Relaxed structures: Pm-3m BaNbO3(100) on Pm-3n Mo3Ge(110)

6 cells of BaNbO3(100) on 3 of Mo3Ge(110), with [010] along [1-11]; the film is strained by +4.5% and −1.5% in the plane and −0.6% along its normal. The learned potential PET-MAD placed the film on the substrate, for up to three pairs of terminations. DFT then relaxed up to 6 Å on each side of the interface, with the rest of the substrate held and the rest of the film rigid, and the same atoms of each slab alone.

The strained slab of Pm-3m BaNbO3(100) alone (18 Ba, 18 Nb and 54 O atoms), relaxed in r2SCAN+rVV10:
90
Lattice="4.9318 6.9746 0 -9.8635 6.9746 0 0 0 24" pbc="T T F"
O -3.16 2.447 7.008
O -0.299 3.007 6.957
O -6.477 4.73 7.007
O -3.586 5.331 6.958
O -0.694 5.934 7.008
O 2.167 6.494 6.957
O -9.766 7.054 7.007
O -6.877 7.653 6.958
O -4.012 8.217 7.007
O -1.12 8.819 6.958
O -7.3 10.542 7.007
O -4.411 11.14 6.958
Nb -1.958 4.147 7.054
Nb -5.22 6.508 7.053
Nb 0.508 7.634 7.054
Nb -8.508 8.833 7.053
Nb -2.755 9.995 7.053
Nb -6.042 12.32 7.053
Ba -1.534 1.261 8.888
Ba -4.822 3.586 8.887
Ba 0.932 4.748 8.889
Ba -8.104 5.918 8.886
Ba -2.356 7.073 8.889
Ba -5.638 9.406 8.887
O -1.939 4.174 8.954
O -5.235 6.487 8.954
O 0.527 7.661 8.954
O -8.524 8.812 8.954
O -2.77 9.974 8.954
O -6.058 12.299 8.954
O -3.176 2.425 11.001
O -0.3 3.005 10.991
Nb -1.944 4.168 10.996
O -6.466 4.748 11.001
O -3.588 5.33 10.991
O -0.71 5.913 11.001
Nb -5.232 6.493 10.995
O 2.166 6.492 10.991
O -9.753 7.072 11.001
O -6.876 7.655 10.991
Nb 0.522 7.655 10.995
O -4 8.235 11.001
Nb -8.52 8.817 10.995
O -1.122 8.817 10.991
Nb -2.766 9.98 10.995
O -7.287 10.56 11.001
O -4.41 11.142 10.991
Nb -6.054 12.305 10.995
Ba -1.533 1.262 12.992
Ba -4.821 3.587 12.992
O -1.943 4.169 13.035
Ba 0.933 4.749 12.992
Ba -8.109 5.911 12.992
O -5.231 6.494 13.035
Ba -2.355 7.074 12.992
O 0.523 7.656 13.035
O -8.518 8.819 13.035
Ba -5.643 9.399 12.992
O -2.765 9.981 13.035
O -6.052 12.306 13.035
O -3.175 2.425 15.084
O -0.299 3.008 15.055
Nb -1.943 4.171 15.076
O -6.463 4.75 15.084
O -3.587 5.333 15.055
O -0.709 5.912 15.084
Nb -5.231 6.496 15.076
O 2.167 6.495 15.055
O -9.751 7.075 15.084
O -6.875 7.658 15.055
Nb 0.523 7.659 15.076
O -3.997 8.237 15.084
Nb -8.519 8.821 15.076
O -1.121 8.82 15.055
Nb -2.765 9.983 15.076
O -7.285 10.562 15.084
O -4.409 11.145 15.055
Nb -6.053 12.308 15.076
Ba -1.529 1.268 16.946
Ba -4.816 3.593 16.946
Ba 0.937 4.755 16.946
Ba -8.104 5.918 16.946
Ba -2.351 7.08 16.946
Ba -5.638 9.405 16.946
O -1.947 4.164 17.062
O -5.235 6.489 17.062
O 0.519 7.651 17.062
O -8.523 8.813 17.062
O -2.769 9.976 17.062
O -6.057 12.301 17.062

The interface (18 Ba, 24 Ge, 72 Mo, 18 Nb and 54 O atoms), relaxed in r2SCAN+rVV10:
186
Lattice="4.9318 6.9746 0 -9.8635 6.9746 0 0 0 38.4" pbc="T T F"
Ge -2.464 3.52 6.67
Ge 2.468 3.52 6.67
Ge -4.926 6.944 6.669
Ge 0.006 6.944 6.669
Ge -2.464 10.495 6.67
Ge -4.926 13.919 6.669
Mo -4.928 4.245 7.421
Mo 0.003 4.245 7.421
Mo -7.393 6.223 7.427
Mo -2.461 6.223 7.427
Mo 2.471 6.223 7.427
Mo -4.928 11.219 7.421
Mo -1.229 1.745 8.334
Mo -8.627 8.721 8.335
Mo -6.161 8.72 8.334
Mo -3.695 8.721 8.335
Mo -1.229 8.72 8.334
Mo 1.237 8.721 8.335
Mo -2.464 4.424 9.157
Mo 2.468 4.424 9.157
Mo -4.929 6.04 9.152
Mo 0.002 6.04 9.152
Mo -2.464 11.399 9.157
Mo -4.929 13.015 9.152
Ge -4.928 3.49 10.029
Ge 0.004 3.49 10.029
Ge -7.393 6.976 10.03
Ge -2.462 6.976 10.03
Ge 2.47 6.976 10.03
Ge -4.927 10.464 10.029
Mo 0.002 0.881 10.882
Mo -2.463 2.608 10.883
Mo -4.93 7.855 10.882
Mo 0.002 7.855 10.882
Mo -7.395 9.583 10.883
Mo -2.463 9.583 10.883
Mo -6.165 5.231 11.755
Mo -3.699 5.231 11.755
Mo -1.233 5.231 11.755
Mo 1.233 5.231 11.755
Mo 3.699 5.231 11.755
Mo -3.699 12.206 11.755
Mo 0 2.615 12.627
Mo -7.398 7.846 12.627
Mo -2.466 7.846 12.627
Mo 2.466 7.846 12.627
Mo -4.932 9.59 12.627
Mo 0 9.59 12.627
Ge 0 0 13.499
Ge -2.466 3.487 13.499
Ge 2.466 3.487 13.499
Ge -4.932 6.975 13.499
Ge 0 6.975 13.499
Ge -2.466 10.462 13.499
Mo -4.929 4.401 14.37
Mo -0.012 4.369 14.364
Mo -7.394 6.08 14.362
Mo -2.463 6.078 14.388
Mo 2.463 6.068 14.372
Mo -4.939 11.361 14.365
Mo -1.245 1.726 15.216
Mo 1.227 1.739 15.207
Mo -6.163 8.715 15.224
Mo -3.692 8.73 15.231
Mo -1.238 8.712 15.228
Mo 1.222 8.704 15.235
Mo 2.445 4.271 16.101
Mo -0.015 6.116 16.09
Mo -2.463 11.309 16.082
Mo -4.926 13.129 16.096
Mo -2.475 4.288 16.153
Mo -4.921 6.189 16.154
Ge -0.025 3.362 16.927
Ge -4.922 3.489 16.887
Ge 2.485 7.014 16.931
Ge -7.405 7.07 16.922
Ge -4.953 10.396 16.922
Ge -2.498 7.021 16.974
Mo 0.018 7.812 17.959
Mo -7.395 9.518 18.043
Mo -2.454 9.618 18.012
Mo -0.035 0.879 18.051
Mo -2.49 2.51 18.085
Mo -4.901 7.946 18.103
Mo 1.189 5.12 18.488
Mo -1.266 5.18 18.507
Mo -6.149 5.309 18.502
Mo -6.181 12.177 18.523
Mo -3.672 12.22 18.482
Mo -3.679 5.23 18.658
Mo -0.073 9.803 19.359
Mo -0.356 2.868 19.574
Mo 2.197 7.045 19.642
Mo -7.145 7.457 19.574
Mo -2.092 7.819 19.558
Mo -4.803 10.225 19.614
O -0.512 2.752 21.627
Ba 2.323 3.384 21.644
O 2.002 6.551 21.634
O -7.13 7.419 21.624
O -1.521 8.405 21.596
O -4.7 10.55 21.628
Ba -5 13.737 21.637
Ba -1.865 11.37 21.679
O -3.798 5.044 21.832
Ba -0.926 5.625 21.77
Ba -4.351 7.742 21.782
Ba 1.619 9.278 21.848
O 3.566 5.045 23.605
O -3.449 12.553 23.639
O 1.098 1.556 23.683
Nb -0.509 2.73 23.696
O 0.722 4.495 23.66
Nb -3.856 5.025 23.703
O -5.521 6.171 23.738
Nb 1.955 6.265 23.651
Nb -7.153 7.352 23.683
O 0.278 7.39 23.69
O 3.189 7.981 23.739
Nb -1.399 8.505 23.657
O -5.925 9.08 23.739
O -3.042 9.648 23.716
O -0.176 10.248 23.688
Nb -4.691 10.792 23.655
O -2.168 3.883 23.765
O -2.614 6.766 23.762
O -0.512 2.723 25.691
Ba 2.328 3.304 25.732
O -3.859 5.016 25.73
Ba -0.95 5.625 25.74
O 1.933 6.204 25.676
O -7.164 7.341 25.687
O -1.376 8.518 25.675
O -4.684 10.85 25.68
Ba -1.81 11.41 25.73
Ba -5.072 13.738 25.73
Ba -4.259 7.934 25.752
Ba 1.495 9.099 25.757
O 1.087 1.544 27.734
Nb -0.556 2.706 27.729
O -2.201 3.869 27.734
O 0.678 4.449 27.727
Nb -3.844 5.031 27.729
O 3.553 5.031 27.734
O -5.489 6.193 27.734
Nb 1.91 6.193 27.729
O -2.61 6.774 27.727
Nb -7.132 7.356 27.729
O 0.265 7.356 27.734
O 3.144 7.936 27.727
Nb -1.378 8.518 27.729
O -5.897 9.098 27.727
O -3.023 9.681 27.734
O -0.144 10.261 27.727
Nb -4.666 10.843 27.729
O -3.432 12.586 27.727
O -0.558 2.704 29.774
Ba 2.317 3.289 29.834
O -3.846 5.029 29.774
Ba -0.971 5.614 29.834
O 1.908 6.191 29.774
Ba 4.783 6.776 29.834
O -7.133 7.354 29.774
Ba -4.259 7.939 29.834
O -1.38 8.516 29.774
Ba 1.495 9.101 29.834
O -4.668 10.841 29.774
Ba -1.793 11.426 29.834
Nb -0.558 2.714 31.695
O 0.672 4.448 31.724
Nb -3.846 5.039 31.695
Nb 1.908 6.201 31.695
O -2.616 6.772 31.724
Nb -7.134 7.364 31.695
O 3.137 7.935 31.724
Nb -1.38 8.526 31.695
O -5.904 9.097 31.724
O -0.15 10.26 31.724
Nb -4.668 10.851 31.695
O -3.438 12.585 31.724
O 1.085 1.547 31.793
O -2.203 3.872 31.793
O 3.551 5.034 31.793
O -5.491 6.197 31.793
O 0.263 7.359 31.793
O -3.025 9.684 31.793

The strained slab of Pm-3m BaNbO3(100) alone (18 Ba, 18 Nb and 54 O atoms), relaxed in r2SCAN+rVV10:
90
Lattice="4.9318 6.9746 0 -9.8635 6.9746 0 0 0 24" pbc="T T F"
O -0.592 2.622 6.975
O -3.88 4.947 6.975
Ba -1.001 5.533 7.021
O 1.874 6.11 6.975
O -7.168 7.272 6.975
Ba -4.289 7.858 7.021
O -1.414 8.434 6.975
Ba 1.465 9.02 7.021
Ba -7.577 10.182 7.021
O -4.702 10.759 6.975
Ba -1.823 11.345 7.021
Ba -5.111 13.67 7.021
Nb -0.591 2.625 8.92
O -2.235 3.787 8.945
O 0.641 4.367 8.914
Nb -3.879 4.949 8.92
O -5.523 6.112 8.945
Nb 1.875 6.112 8.92
O -2.646 6.692 8.914
Nb -7.167 7.274 8.92
O 0.231 7.274 8.945
O 3.107 7.855 8.914
O -8.81 8.437 8.945
Nb -1.413 8.437 8.92
O -5.934 9.017 8.914
O -3.057 9.599 8.945
O -0.18 10.18 8.914
Nb -4.701 10.762 8.92
O -6.345 11.924 8.945
O -3.468 12.505 8.914
O -0.591 2.624 10.946
O -3.879 4.949 10.946
O 1.875 6.111 10.946
O -7.167 7.274 10.946
O -1.413 8.436 10.946
O -4.701 10.761 10.946
Ba -1.002 5.53 11.026
Ba -4.29 7.855 11.026
Ba 1.464 9.018 11.026
Ba -7.578 10.18 11.026
Ba -1.824 11.342 11.026
Ba -5.112 13.667 11.026
Nb -0.591 2.624 12.999
O -2.236 3.786 13.003
O 0.643 4.366 12.997
Nb -3.879 4.949 12.999
O -5.524 6.111 13.003
Nb 1.875 6.111 12.999
O -2.645 6.691 12.997
Nb -7.167 7.273 12.999
O 0.23 7.273 13.003
O 3.109 7.854 12.997
O -8.812 8.436 13.003
Nb -1.413 8.436 12.999
O -5.933 9.016 12.997
O -3.058 9.598 13.003
O -0.179 10.178 12.997
Nb -4.701 10.761 12.999
O -6.346 11.923 13.003
O -3.467 12.503 12.997
O -0.593 2.622 15.044
O -3.881 4.946 15.044
O 1.873 6.109 15.044
O -7.169 7.271 15.044
O -1.415 8.434 15.044
O -4.703 10.758 15.044
Ba -1.006 5.532 15.104
Ba -4.294 7.856 15.104
Ba 1.46 9.019 15.104
Ba -7.582 10.181 15.104
Ba -1.828 11.344 15.104
Ba -5.116 13.669 15.104
Nb -0.593 2.631 16.964
O 0.636 4.365 16.994
Nb -3.881 4.956 16.964
Nb 1.872 6.119 16.964
O -2.651 6.69 16.994
Nb -7.169 7.281 16.964
O 3.102 7.853 16.994
Nb -1.415 8.444 16.964
O -5.939 9.015 16.994
O -0.186 10.177 16.994
Nb -4.703 10.768 16.964
O -3.474 12.502 16.994
O -2.238 3.789 17.062
O -5.526 6.114 17.062
O 0.228 7.277 17.062
O -8.814 8.439 17.062
O -3.06 9.601 17.062
O -6.348 11.926 17.062
